Relaxed structures from a DFT study of an adlayer of Me-amd on Al-terminated RuAl(100)

They can include metastable forms and reference structures, such as a clean host or a free molecule. Learned potentials proposed many of the starting structures, and made any amorphous part.

A slab (Al48C4H9N2Ru36), relaxed in rev-vdW-DF2 with the first 48 atoms held:
99
Lattice="10.7907 0 0 -4.1503 9.9606 0 0 0 27.5" pbc="T T F"
Al 0 0 6
Al 4.15 0.83 6
Al 8.3 1.66 6
Al 1.66 2.49 6
Al 5.81 3.32 6
Al -0.83 4.15 6
Al 3.32 4.98 6
Al 7.471 5.81 6
Al 0.83 6.64 6
Al 4.98 7.471 6
Al -1.66 8.3 6
Al 2.49 9.131 6
Ru 2.075 0.415 7.496
Ru 6.225 1.245 7.496
Ru -0.415 2.075 7.496
Ru 3.735 2.905 7.496
Ru 7.886 3.735 7.496
Ru 1.245 4.565 7.496
Ru 5.395 5.395 7.496
Ru -1.245 6.225 7.496
Ru 2.905 7.056 7.496
Ru 7.055 7.886 7.496
Ru 0.415 8.716 7.496
Ru 4.565 9.546 7.496
Al 0 0 8.993
Al 4.15 0.83 8.993
Al 8.3 1.66 8.993
Al 1.66 2.49 8.993
Al 5.81 3.32 8.993
Al -0.83 4.15 8.993
Al 3.32 4.98 8.993
Al 7.471 5.81 8.993
Al 0.83 6.64 8.993
Al 4.98 7.471 8.993
Al -1.66 8.3 8.993
Al 2.49 9.131 8.993
Ru 2.075 0.415 10.489
Ru 6.225 1.245 10.489
Ru -0.415 2.075 10.489
Ru 3.735 2.905 10.489
Ru 7.886 3.735 10.489
Ru 1.245 4.565 10.489
Ru 5.395 5.395 10.489
Ru -1.245 6.225 10.489
Ru 2.905 7.056 10.489
Ru 7.055 7.886 10.489
Ru 0.415 8.716 10.489
Ru 4.565 9.546 10.489
Al 4.143 0.823 11.97
Al 8.302 1.659 11.961
Al 1.66 2.49 11.979
Al 5.809 3.321 11.961
Al -0.823 4.157 11.97
Al 3.314 4.984 11.972
Al 7.474 5.82 11.97
Al 0.838 6.636 11.986
Al 4.98 7.47 11.979
Al -1.667 8.306 11.986
Al 2.487 9.121 11.97
Al -4.144 9.957 11.972
Ru 6.228 1.249 13.516
Ru -0.419 2.081 13.517
Ru 3.74 2.898 13.516
Ru 7.882 3.73 13.515
Ru 5.402 5.393 13.517
Ru -1.233 6.244 13.514
Ru 0.404 8.699 13.512
Ru 4.557 9.547 13.516
Ru 2.077 0.394 13.562
Ru 1.243 4.586 13.559
Ru 2.886 7.05 13.561
Ru 7.076 7.891 13.56
Al 10.777 0.006 14.78
Al 4.159 0.806 14.779
Al 8.303 1.658 14.794
Al 1.66 2.491 14.785
Al 5.808 3.321 14.794
Al -0.839 4.174 14.777
Al 3.332 4.97 14.78
Al 7.496 5.811 14.777
Al 4.981 7.471 14.784
Al 2.465 9.13 14.779
Al 0.784 6.674 14.978
Al -1.611 8.27 14.979
N 0.551 6.798 16.926
N -1.406 8.099 16.928
H 2.468 5.989 17.107
H -2.9 9.548 17.108
C -0.475 7.376 17.571
C 1.579 6.144 17.737
C -2.408 8.793 17.74
H 1.264 5.153 18.111
H -3.196 8.117 18.119
H 1.9 6.761 18.592
H -1.962 9.333 18.591
C -0.591 7.197 19.07
H -0.175 6.234 19.386
H -1.635 7.238 19.396
H -0.043 7.987 19.61

A slab (Al48C4H9N2Ru36), relaxed in rev-vdW-DF2 with the first 48 atoms held:
99
Lattice="10.7907 0 0 -4.1503 9.9606 0 0 0 27.5" pbc="T T F"
Al 0 0 6
Al 4.15 0.83 6
Al 8.3 1.66 6
Al 1.66 2.49 6
Al 5.81 3.32 6
Al -0.83 4.15 6
Al 3.32 4.98 6
Al 7.471 5.81 6
Al 0.83 6.64 6
Al 4.98 7.471 6
Al -1.66 8.3 6
Al 2.49 9.131 6
Ru 2.075 0.415 7.496
Ru 6.225 1.245 7.496
Ru -0.415 2.075 7.496
Ru 3.735 2.905 7.496
Ru 7.886 3.735 7.496
Ru 1.245 4.565 7.496
Ru 5.395 5.395 7.496
Ru -1.245 6.225 7.496
Ru 2.905 7.056 7.496
Ru 7.055 7.886 7.496
Ru 0.415 8.716 7.496
Ru 4.565 9.546 7.496
Al 0 0 8.993
Al 4.15 0.83 8.993
Al 8.3 1.66 8.993
Al 1.66 2.49 8.993
Al 5.81 3.32 8.993
Al -0.83 4.15 8.993
Al 3.32 4.98 8.993
Al 7.471 5.81 8.993
Al 0.83 6.64 8.993
Al 4.98 7.471 8.993
Al -1.66 8.3 8.993
Al 2.49 9.131 8.993
Ru 2.075 0.415 10.489
Ru 6.225 1.245 10.489
Ru -0.415 2.075 10.489
Ru 3.735 2.905 10.489
Ru 7.886 3.735 10.489
Ru 1.245 4.565 10.489
Ru 5.395 5.395 10.489
Ru -1.245 6.225 10.489
Ru 2.905 7.056 10.489
Ru 7.055 7.886 10.489
Ru 0.415 8.716 10.489
Ru 4.565 9.546 10.489
Al 10.783 0.005 11.986
Al 4.147 0.82 11.97
Al 8.306 1.656 11.972
Al 1.652 2.484 11.97
Al 5.812 3.319 11.961
Al -0.83 4.15 11.979
Al 3.319 4.981 11.961
Al 7.478 5.817 11.97
Al 0.824 6.644 11.972
Al 4.984 7.48 11.97
Al -1.653 8.296 11.986
Al 2.49 9.13 11.979
Ru 2.064 0.398 13.512
Ru 6.217 1.247 13.516
Ru 3.738 2.91 13.516
Ru 7.881 3.741 13.517
Ru 1.25 4.559 13.516
Ru 5.392 5.391 13.516
Ru 2.912 7.053 13.517
Ru 7.068 7.904 13.514
Ru -0.413 2.055 13.562
Ru -1.248 6.246 13.56
Ru 0.395 8.71 13.562
Ru 4.585 9.551 13.56
Al 4.125 0.829 14.779
Al 8.286 1.666 14.78
Al 1.669 2.466 14.779
Al 5.812 3.318 14.794
Al -0.83 4.152 14.784
Al 3.318 4.981 14.794
Al 7.461 5.834 14.777
Al 0.841 6.63 14.78
Al 5.005 7.471 14.777
Al 2.491 9.131 14.784
Al -1.706 8.334 14.978
Al -4.102 9.931 14.978
N -1.939 8.462 16.927
N -3.895 9.765 16.927
H 9.555 1.255 17.105
H -0.025 7.644 17.106
C -2.963 9.044 17.572
C 10.047 0.502 17.739
C -0.911 7.808 17.739
H -1.229 6.821 18.12
H 5.108 9.789 18.12
H -0.296 1.043 18.587
H -0.584 8.429 18.588
C -3.075 8.874 19.072
H -2.651 7.918 19.395
H 6.671 8.907 19.398
H -2.536 9.675 19.605

A slab (Al48C8H18N4Ru36), relaxed in rev-vdW-DF2 with the first 48 atoms held:
114
Lattice="10.7907 0 0 -4.1503 9.9606 0 0 0 27.5" pbc="T T F"
Al 0 0 6
Al 4.15 0.83 6
Al 8.3 1.66 6
Al 1.66 2.49 6
Al 5.81 3.32 6
Al -0.83 4.15 6
Al 3.32 4.98 6
Al 7.471 5.81 6
Al 0.83 6.64 6
Al 4.98 7.471 6
Al -1.66 8.3 6
Al 2.49 9.131 6
Ru 2.075 0.415 7.496
Ru 6.225 1.245 7.496
Ru -0.415 2.075 7.496
Ru 3.735 2.905 7.496
Ru 7.886 3.735 7.496
Ru 1.245 4.565 7.496
Ru 5.395 5.395 7.496
Ru -1.245 6.225 7.496
Ru 2.905 7.056 7.496
Ru 7.055 7.886 7.496
Ru 0.415 8.716 7.496
Ru 4.565 9.546 7.496
Al 0 0 8.993
Al 4.15 0.83 8.993
Al 8.3 1.66 8.993
Al 1.66 2.49 8.993
Al 5.81 3.32 8.993
Al -0.83 4.15 8.993
Al 3.32 4.98 8.993
Al 7.471 5.81 8.993
Al 0.83 6.64 8.993
Al 4.98 7.471 8.993
Al -1.66 8.3 8.993
Al 2.49 9.131 8.993
Ru 2.075 0.415 10.489
Ru 6.225 1.245 10.489
Ru -0.415 2.075 10.489
Ru 3.735 2.905 10.489
Ru 7.886 3.735 10.489
Ru 1.245 4.565 10.489
Ru 5.395 5.395 10.489
Ru -1.245 6.225 10.489
Ru 2.905 7.056 10.489
Ru 7.055 7.886 10.489
Ru 0.415 8.716 10.489
Ru 4.565 9.546 10.489
Al 10.788 0.001 11.971
Al 4.153 0.839 11.986
Al 8.29 1.653 11.972
Al 1.671 2.497 11.973
Al 5.808 3.313 11.986
Al -0.827 4.149 11.971
Al 3.313 4.982 12.001
Al 7.465 5.803 11.962
Al 0.845 6.642 11.973
Al 4.965 7.469 11.974
Al -1.656 8.308 11.961
Al 2.498 9.129 12.001
Ru 2.095 0.415 13.535
Ru 6.206 1.26 13.544
Ru -0.415 2.075 13.499
Ru 3.756 2.893 13.548
Ru 7.866 3.736 13.537
Ru 1.264 4.578 13.547
Ru 5.383 5.376 13.501
Ru -1.253 6.222 13.496
Ru 7.062 7.888 13.499
Ru 0.427 8.737 13.501
Ru 4.548 9.533 13.548
Ru 2.905 7.054 13.589
Al 0.002 0.003 14.782
Al 8.288 1.653 14.76
Al 1.671 2.494 14.76
Al -0.829 4.149 14.781
Al 7.447 5.813 14.774
Al 0.808 6.672 14.767
Al 4.997 7.439 14.775
Al -1.637 8.297 14.772
Al 4.186 0.811 14.967
Al 5.776 3.345 14.969
Al 3.369 4.943 14.974
Al 2.444 9.171 14.967
N 4.322 0.523 16.916
N 5.625 3.605 16.921
N 3.563 4.731 16.931
N 2.231 9.355 16.918
H 7.609 2.961 17.03
H 2.685 1.803 17.133
H 1.808 5.855 17.104
H 4.258 8.887 17.089
C 4.583 4.139 17.576
C 1.144 9.82 17.556
C 3.201 1.02 17.712
C 6.76 3.129 17.711
C 2.448 5.223 17.739
C 3.368 8.926 17.735
H 2.452 0.235 17.931
H 1.809 4.404 18.121
H 6.551 2.17 18.22
H 3.235 7.923 18.177
H 7.098 3.865 18.46
H 3.592 9.639 18.548
H 2.772 5.839 18.594
H 3.522 1.475 18.662
C 0.99 9.553 19.041
C 4.558 4.099 19.09
H -0.05 9.287 19.272
H 1.631 8.73 19.37
H 5.211 3.32 19.492
H 3.544 3.92 19.466
H 4.896 5.065 19.507
H 5.391 0.477 19.65

A slab (Al48C8H18N4Ru36), relaxed in rev-vdW-DF2 with the first 48 atoms held:
114
Lattice="10.7907 0 0 -4.1503 9.9606 0 0 0 27.5" pbc="T T F"
Al 0 0 6
Al 4.15 0.83 6
Al 8.3 1.66 6
Al 1.66 2.49 6
Al 5.81 3.32 6
Al -0.83 4.15 6
Al 3.32 4.98 6
Al 7.471 5.81 6
Al 0.83 6.64 6
Al 4.98 7.471 6
Al -1.66 8.3 6
Al 2.49 9.131 6
Ru 2.075 0.415 7.496
Ru 6.225 1.245 7.496
Ru -0.415 2.075 7.496
Ru 3.735 2.905 7.496
Ru 7.886 3.735 7.496
Ru 1.245 4.565 7.496
Ru 5.395 5.395 7.496
Ru -1.245 6.225 7.496
Ru 2.905 7.056 7.496
Ru 7.055 7.886 7.496
Ru 0.415 8.716 7.496
Ru 4.565 9.546 7.496
Al 0 0 8.993
Al 4.15 0.83 8.993
Al 8.3 1.66 8.993
Al 1.66 2.49 8.993
Al 5.81 3.32 8.993
Al -0.83 4.15 8.993
Al 3.32 4.98 8.993
Al 7.471 5.81 8.993
Al 0.83 6.64 8.993
Al 4.98 7.471 8.993
Al -1.66 8.3 8.993
Al 2.49 9.131 8.993
Ru 2.075 0.415 10.489
Ru 6.225 1.245 10.489
Ru -0.415 2.075 10.489
Ru 3.735 2.905 10.489
Ru 7.886 3.735 10.489
Ru 1.245 4.565 10.489
Ru 5.395 5.395 10.489
Ru -1.245 6.225 10.489
Ru 2.905 7.056 10.489
Ru 7.055 7.886 10.489
Ru 0.415 8.716 10.489
Ru 4.565 9.546 10.489
Al 0 0 11.97
Al 4.154 0.828 11.987
Al 8.285 1.659 11.988
Al 1.651 2.485 11.971
Al 5.811 3.31 11.974
Al -0.837 4.158 11.973
Al 3.32 4.98 11.971
Al 7.478 5.803 11.972
Al 0.83 6.651 11.974
Al 4.99 7.476 11.971
Al -1.645 8.302 11.988
Al 2.487 9.132 11.988
Ru 2.086 0.405 13.503
Ru 6.206 1.225 13.545
Ru -0.453 2.076 13.539
Ru 3.726 2.885 13.54
Ru 7.89 3.706 13.543
Ru 1.247 4.564 13.504
Ru 5.393 5.396 13.503
Ru -1.25 6.255 13.544
Ru 2.914 7.075 13.54
Ru 7.093 7.885 13.539
Ru 0.434 8.736 13.546
Ru 4.554 9.556 13.503
Al 0 0 14.76
Al 1.638 2.463 14.772
Al 5.807 3.307 14.766
Al -0.823 4.174 14.776
Al 3.32 4.98 14.784
Al 7.464 5.786 14.775
Al 0.833 6.654 14.766
Al 5.003 7.497 14.771
Al 4.128 0.794 14.964
Al 8.248 1.603 14.967
Al -1.608 8.358 14.967
Al 2.512 9.167 14.964
N 3.881 0.637 16.916
N 8.183 1.335 16.92
N -1.543 8.624 16.921
N 2.757 9.324 16.915
H 5.361 2.094 17.133
H 8.941 3.268 17.142
H -2.317 6.698 17.135
H 1.256 7.89 17.137
C 7.666 0.268 17.55
C -1.021 9.688 17.553
C 4.528 1.673 17.72
C 8.854 2.345 17.738
C -2.219 7.615 17.736
C 2.097 8.298 17.721
H 9.879 2.052 18.034
H 3.847 2.507 17.974
H 2.766 7.453 17.971
H -3.24 7.917 18.038
H 8.282 2.601 18.645
H -1.647 7.349 18.64
H 4.963 1.276 18.653
H 1.673 8.702 18.655
C 7.983 0.063 19.018
C -1.316 9.881 19.027
H 8.971 0.469 19.264
H 2.828 0.984 19.291
H 3.831 8.959 19.277
H -2.294 9.461 19.289
H 7.251 0.567 19.672
H -0.564 9.384 19.664

A slab (Al48C8H18N4Ru36), relaxed in rev-vdW-DF2 with the first 48 atoms held:
114
Lattice="10.7907 0 0 -4.1503 9.9606 0 0 0 27.5" pbc="T T F"
Al 0 0 6
Al 4.15 0.83 6
Al 8.3 1.66 6
Al 1.66 2.49 6
Al 5.81 3.32 6
Al -0.83 4.15 6
Al 3.32 4.98 6
Al 7.471 5.81 6
Al 0.83 6.64 6
Al 4.98 7.471 6
Al -1.66 8.3 6
Al 2.49 9.131 6
Ru 2.075 0.415 7.496
Ru 6.225 1.245 7.496
Ru -0.415 2.075 7.496
Ru 3.735 2.905 7.496
Ru 7.886 3.735 7.496
Ru 1.245 4.565 7.496
Ru 5.395 5.395 7.496
Ru -1.245 6.225 7.496
Ru 2.905 7.056 7.496
Ru 7.055 7.886 7.496
Ru 0.415 8.716 7.496
Ru 4.565 9.546 7.496
Al 0 0 8.993
Al 4.15 0.83 8.993
Al 8.3 1.66 8.993
Al 1.66 2.49 8.993
Al 5.81 3.32 8.993
Al -0.83 4.15 8.993
Al 3.32 4.98 8.993
Al 7.471 5.81 8.993
Al 0.83 6.64 8.993
Al 4.98 7.471 8.993
Al -1.66 8.3 8.993
Al 2.49 9.131 8.993
Ru 2.075 0.415 10.489
Ru 6.225 1.245 10.489
Ru -0.415 2.075 10.489
Ru 3.735 2.905 10.489
Ru 7.886 3.735 10.489
Ru 1.245 4.565 10.489
Ru 5.395 5.395 10.489
Ru -1.245 6.225 10.489
Ru 2.905 7.056 10.489
Ru 7.055 7.886 10.489
Ru 0.415 8.716 10.489
Ru 4.565 9.546 10.489
Al 10.782 0.006 11.978
Al 4.156 0.826 11.97
Al 8.3 1.66 11.975
Al 1.654 2.494 11.97
Al 5.819 3.314 11.978
Al -0.83 4.151 11.99
Al 3.311 4.986 11.978
Al 7.476 5.807 11.97
Al 0.83 6.64 11.975
Al 4.975 7.474 11.97
Al -1.651 8.295 11.978
Al 2.49 9.131 11.99
Ru 2.063 0.397 13.498
Ru 6.215 1.266 13.548
Ru -0.404 2.055 13.547
Ru 3.747 2.923 13.498
Ru 7.862 3.737 13.546
Ru 1.268 4.563 13.548
Ru 5.382 5.375 13.501
Ru -1.255 6.247 13.546
Ru 2.915 7.035 13.546
Ru 7.069 7.906 13.501
Ru 0.392 8.718 13.548
Ru 4.588 9.544 13.546
Al 4.119 0.851 14.769
Al 8.3 1.66 14.762
Al 1.691 2.47 14.769
Al -0.831 4.151 14.782
Al 7.439 5.832 14.765
Al 0.83 6.641 14.763
Al 5.012 7.45 14.764
Al 2.491 9.13 14.782
Al 5.763 3.348 14.962
Al 3.364 4.947 14.962
Al -1.704 8.335 14.962
Al -4.103 9.934 14.961
N 5.56 3.524 16.917
N 3.605 4.827 16.917
N -1.944 8.457 16.918
N -3.898 9.761 16.916
H 9.591 1.285 17.102
H 7.018 2.045 17.103
H 1.68 5.606 17.105
H -0.017 7.684 17.109
C 4.637 4.258 17.559
C -2.977 9.026 17.559
C 10.044 0.499 17.726
C 6.559 2.828 17.727
C 2.58 5.484 17.727
C -0.92 7.8 17.729
H 7.373 3.494 18.071
H 2.882 6.491 18.071
H -1.221 6.79 18.066
H 5.076 9.797 18.067
H -0.306 1.001 18.602
H 6.12 2.322 18.602
H 2.282 4.884 18.603
H -0.628 8.396 18.609
C 4.775 4.465 19.053
C -3.117 8.815 19.052
H 5.826 4.438 19.36
H 4.358 5.432 19.356
H -2.712 7.841 19.351
H 6.624 8.854 19.361
H 4.244 3.683 19.621
H -2.574 9.588 19.623

A slab (Al48C8H18N4Ru36), relaxed in rev-vdW-DF2 with the first 48 atoms held:
114
Lattice="10.7907 0 0 -4.1503 9.9606 0 0 0 27.5" pbc="T T F"
Al 0 0 6
Al 4.15 0.83 6
Al 8.3 1.66 6
Al 1.66 2.49 6
Al 5.81 3.32 6
Al -0.83 4.15 6
Al 3.32 4.98 6
Al 7.471 5.81 6
Al 0.83 6.64 6
Al 4.98 7.471 6
Al -1.66 8.3 6
Al 2.49 9.131 6
Ru 2.075 0.415 7.496
Ru 6.225 1.245 7.496
Ru -0.415 2.075 7.496
Ru 3.735 2.905 7.496
Ru 7.886 3.735 7.496
Ru 1.245 4.565 7.496
Ru 5.395 5.395 7.496
Ru -1.245 6.225 7.496
Ru 2.905 7.056 7.496
Ru 7.055 7.886 7.496
Ru 0.415 8.716 7.496
Ru 4.565 9.546 7.496
Al 0 0 8.993
Al 4.15 0.83 8.993
Al 8.3 1.66 8.993
Al 1.66 2.49 8.993
Al 5.81 3.32 8.993
Al -0.83 4.15 8.993
Al 3.32 4.98 8.993
Al 7.471 5.81 8.993
Al 0.83 6.64 8.993
Al 4.98 7.471 8.993
Al -1.66 8.3 8.993
Al 2.49 9.131 8.993
Ru 2.075 0.415 10.489
Ru 6.225 1.245 10.489
Ru -0.415 2.075 10.489
Ru 3.735 2.905 10.489
Ru 7.886 3.735 10.489
Ru 1.245 4.565 10.489
Ru 5.395 5.395 10.489
Ru -1.245 6.225 10.489
Ru 2.905 7.056 10.489
Ru 7.055 7.886 10.489
Ru 0.415 8.716 10.489
Ru 4.565 9.546 10.489
Al 0 0 11.97
Al 4.153 0.828 11.988
Al 8.285 1.658 11.988
Al 1.651 2.485 11.971
Al 5.811 3.309 11.973
Al -0.836 4.158 11.972
Al 3.32 4.98 11.97
Al 7.478 5.804 11.971
Al 0.829 6.652 11.974
Al 4.99 7.476 11.97
Al -1.644 8.302 11.989
Al 2.486 9.132 11.988
Ru 2.085 0.404 13.503
Ru 6.205 1.223 13.548
Ru -0.452 2.075 13.541
Ru 3.726 2.885 13.54
Ru 7.892 3.705 13.54
Ru 1.247 4.565 13.502
Ru 5.394 5.396 13.502
Ru -1.25 6.255 13.544
Ru 2.915 7.076 13.537
Ru 7.094 7.885 13.54
Ru 4.555 9.556 13.503
Ru 0.433 8.738 13.552
Al 0 -0.001 14.763
Al 1.638 2.463 14.773
Al 5.812 3.306 14.762
Al -0.823 4.175 14.777
Al 3.32 4.981 14.782
Al 7.465 5.782 14.772
Al 0.834 6.654 14.765
Al 5.003 7.497 14.769
Al 4.123 0.797 14.972
Al 8.247 1.603 14.967
Al -1.609 8.36 14.972
Al 2.513 9.165 14.966
N 3.878 0.642 16.927
N 8.183 1.334 16.919
N -1.51 8.603 16.929
N 2.788 9.302 16.915
H 4.747 2.538 17.041
H 8.889 3.284 17.146
H -2.784 6.953 17.07
H 1.348 7.808 17.148
C 7.69 0.254 17.548
C -0.898 9.61 17.577
C 4.434 1.734 17.724
C 8.837 2.356 17.736
C -2.201 7.601 17.74
C 2.189 8.237 17.718
H 2.894 7.411 17.929
H 9.873 2.089 18.016
H 5.327 1.43 18.299
H -1.504 6.948 18.297
H 3.696 2.177 18.415
H -2.915 8.047 18.455
H 8.271 2.589 18.654
H 1.779 8.604 18.673
C 8.028 0.037 19.01
C -0.95 9.632 19.09
H 3.949 8.928 19.238
H 8.987 0.503 19.265
H 2.256 0.129 19.434
H 4.022 0.25 19.522
H -0.909 8.62 19.507
H 7.265 0.468 19.68

A slab (Al48C12H27N6Ru36), relaxed in rev-vdW-DF2 with the first 48 atoms held:
129
Lattice="10.7907 0 0 -4.1503 9.9606 0 0 0 27.5" pbc="T T F"
Al 0 0 6
Al 4.15 0.83 6
Al 8.3 1.66 6
Al 1.66 2.49 6
Al 5.81 3.32 6
Al -0.83 4.15 6
Al 3.32 4.98 6
Al 7.471 5.81 6
Al 0.83 6.64 6
Al 4.98 7.471 6
Al -1.66 8.3 6
Al 2.49 9.131 6
Ru 2.075 0.415 7.496
Ru 6.225 1.245 7.496
Ru -0.415 2.075 7.496
Ru 3.735 2.905 7.496
Ru 7.886 3.735 7.496
Ru 1.245 4.565 7.496
Ru 5.395 5.395 7.496
Ru -1.245 6.225 7.496
Ru 2.905 7.056 7.496
Ru 7.055 7.886 7.496
Ru 0.415 8.716 7.496
Ru 4.565 9.546 7.496
Al 0 0 8.993
Al 4.15 0.83 8.993
Al 8.3 1.66 8.993
Al 1.66 2.49 8.993
Al 5.81 3.32 8.993
Al -0.83 4.15 8.993
Al 3.32 4.98 8.993
Al 7.471 5.81 8.993
Al 0.83 6.64 8.993
Al 4.98 7.471 8.993
Al -1.66 8.3 8.993
Al 2.49 9.131 8.993
Ru 2.075 0.415 10.489
Ru 6.225 1.245 10.489
Ru -0.415 2.075 10.489
Ru 3.735 2.905 10.489
Ru 7.886 3.735 10.489
Ru 1.245 4.565 10.489
Ru 5.395 5.395 10.489
Ru -1.245 6.225 10.489
Ru 2.905 7.056 10.489
Ru 7.055 7.886 10.489
Ru 0.415 8.716 10.489
Ru 4.565 9.546 10.489
Al 10.785 0.003 12.003
Al 4.148 0.805 11.98
Al 8.314 1.651 11.99
Al 1.638 2.478 11.98
Al 5.819 3.314 11.95
Al -0.831 4.15 11.982
Al 3.311 4.986 11.95
Al 7.492 5.822 11.981
Al 0.816 6.649 11.99
Al 4.983 7.495 11.981
Al -1.655 8.296 12.003
Al 2.49 9.13 11.982
Ru 2.077 0.418 13.521
Ru 6.198 1.246 13.512
Ru 3.724 2.888 13.455
Ru 7.873 3.758 13.512
Ru 1.257 4.541 13.511
Ru 5.406 5.411 13.454
Ru 2.931 7.053 13.512
Ru 7.053 7.881 13.527
Ru -0.385 2.051 13.59
Ru -1.277 6.249 13.59
Ru 0.381 8.735 13.59
Ru 4.599 9.525 13.59
Al 5.777 3.341 14.732
Al 3.352 4.957 14.732
Al 8.278 1.672 14.763
Al -0.83 4.151 14.751
Al 0.849 6.624 14.762
Al 2.491 9.13 14.752
Al 4.098 0.876 14.954
Al 1.722 2.46 14.953
Al 7.407 5.838 14.955
Al 5.031 7.423 14.955
Al -1.725 8.346 14.976
Al -4.083 9.919 14.976
N 4.045 1.256 16.901
N 2.094 2.561 16.9
N 7.008 5.699 16.9
N 5.058 7.004 16.9
N -1.938 8.464 16.927
N -3.889 9.77 16.927
H 9.6 1.296 17.104
H 0.224 3.454 17.135
H -0.015 7.675 17.105
H 1.424 9.818 17.136
H -1.924 4.787 17.157
H 3.516 8.385 17.156
C 3.173 2.064 17.523
C 5.904 6.159 17.508
C -2.961 9.045 17.569
C 10.075 0.53 17.738
C 5.152 0.713 17.685
C 1.177 3.386 17.683
C 7.897 4.836 17.675
C 3.926 7.506 17.677
C -0.905 7.826 17.737
H 5.976 1.441 17.824
H 7.526 3.794 17.752
H 1.542 4.424 17.816
H 3.1 6.771 17.759
H -1.206 6.835 18.121
H 5.12 9.841 18.125
H -0.255 1.056 18.59
H -0.591 8.448 18.592
H 4.839 0.341 18.674
H 0.953 2.96 18.674
H 8.084 5.217 18.693
H 4.213 7.828 18.693
C 5.57 5.654 18.898
C 3.442 2.471 18.96
H 5.934 4.63 19.041
H 4.488 5.652 19.07
C -3.08 8.869 19.071
H 4.514 2.459 19.184
H 3.067 3.481 19.16
H -2.655 7.91 19.39
H 6.663 8.902 19.391
H -2.542 9.664 19.616
H 2.947 1.79 19.674
H 6.03 6.28 19.682

A slab (Al48C12H27N6Ru36), relaxed in rev-vdW-DF2 with the first 48 atoms held:
129
Lattice="10.7907 0 0 -4.1503 9.9606 0 0 0 27.5" pbc="T T F"
Al 0 0 6
Al 4.15 0.83 6
Al 8.3 1.66 6
Al 1.66 2.49 6
Al 5.81 3.32 6
Al -0.83 4.15 6
Al 3.32 4.98 6
Al 7.471 5.81 6
Al 0.83 6.64 6
Al 4.98 7.471 6
Al -1.66 8.3 6
Al 2.49 9.131 6
Ru 2.075 0.415 7.496
Ru 6.225 1.245 7.496
Ru -0.415 2.075 7.496
Ru 3.735 2.905 7.496
Ru 7.886 3.735 7.496
Ru 1.245 4.565 7.496
Ru 5.395 5.395 7.496
Ru -1.245 6.225 7.496
Ru 2.905 7.056 7.496
Ru 7.055 7.886 7.496
Ru 0.415 8.716 7.496
Ru 4.565 9.546 7.496
Al 0 0 8.993
Al 4.15 0.83 8.993
Al 8.3 1.66 8.993
Al 1.66 2.49 8.993
Al 5.81 3.32 8.993
Al -0.83 4.15 8.993
Al 3.32 4.98 8.993
Al 7.471 5.81 8.993
Al 0.83 6.64 8.993
Al 4.98 7.471 8.993
Al -1.66 8.3 8.993
Al 2.49 9.131 8.993
Ru 2.075 0.415 10.489
Ru 6.225 1.245 10.489
Ru -0.415 2.075 10.489
Ru 3.735 2.905 10.489
Ru 7.886 3.735 10.489
Ru 1.245 4.565 10.489
Ru 5.395 5.395 10.489
Ru -1.245 6.225 10.489
Ru 2.905 7.056 10.489
Ru 7.055 7.886 10.489
Ru 0.415 8.716 10.489
Ru 4.565 9.546 10.489
Al -0.004 0.01 11.99
Al 4.155 0.828 11.987
Al 8.296 1.648 11.975
Al 1.663 2.488 11.974
Al 5.81 3.309 11.977
Al -0.826 4.148 11.978
Al 3.309 4.981 11.991
Al 7.473 5.808 11.958
Al 0.84 6.65 11.975
Al 4.965 7.479 11.97
Al -1.65 8.305 11.977
Al 2.491 9.129 12.017
Ru 2.1 0.397 13.532
Ru 6.202 1.258 13.54
Ru -0.413 2.055 13.53
Ru 3.762 2.89 13.536
Ru 7.865 3.737 13.518
Ru 1.267 4.571 13.531
Ru 5.378 5.375 13.479
Ru -1.257 6.243 13.515
Ru 7.066 7.908 13.479
Ru 0.395 8.735 13.542
Ru 2.913 7.057 13.576
Ru 4.565 9.536 13.571
Al 1.679 2.476 14.742
Al 7.438 5.831 14.741
Al 0.82 6.663 14.749
Al 8.278 1.653 14.754
Al -0.83 4.154 14.768
Al 5.022 7.44 14.757
Al -4.099 9.937 14.943
Al 4.179 0.812 14.971
Al 5.783 3.354 14.956
Al 3.366 4.942 14.956
Al -1.699 8.314 14.953
Al 2.442 9.167 14.961
N 4.404 0.639 16.929
N 5.681 3.713 16.91
N 3.564 4.728 16.916
N -2.095 8.248 16.901
N 2.218 9.31 16.921
N -3.85 9.807 16.895
H 7.664 3.067 16.977
H -0.687 1.675 17.073
H 2.881 2.055 17.096
H 1.631 5.505 17.066
H -0.372 7.096 17.135
H 4.14 8.511 17.099
C -3.075 8.912 17.53
C 4.646 4.258 17.563
C 1.197 9.894 17.569
C 10.38 0.826 17.719
C 3.414 1.338 17.741
C 6.859 3.323 17.683
C 2.39 5.055 17.722
C -1.294 7.319 17.694
C 3.253 8.672 17.731
H -1.803 6.351 17.866
H 2.943 7.689 18.123
H 9.45 0.438 18.169
H 2.658 0.657 18.167
H 1.927 4.151 18.166
H 6.675 2.434 18.315
H 7.247 4.137 18.32
H 0.225 1.227 18.528
H 2.598 5.767 18.538
H 3.871 1.912 18.562
H 3.567 9.297 18.585
H -0.998 7.737 18.67
C -3.347 8.609 18.991
C 4.692 4.398 19.073
C 1.116 9.74 19.077
H 7.476 7.522 19.159
H 4.873 5.455 19.342
H 6.457 8.972 19.295
H 1.462 8.746 19.386
H 0.094 9.872 19.443
H 5.48 3.795 19.53
H 3.738 4.11 19.531
H 5.902 0.519 19.593
H -2.599 9.061 19.664
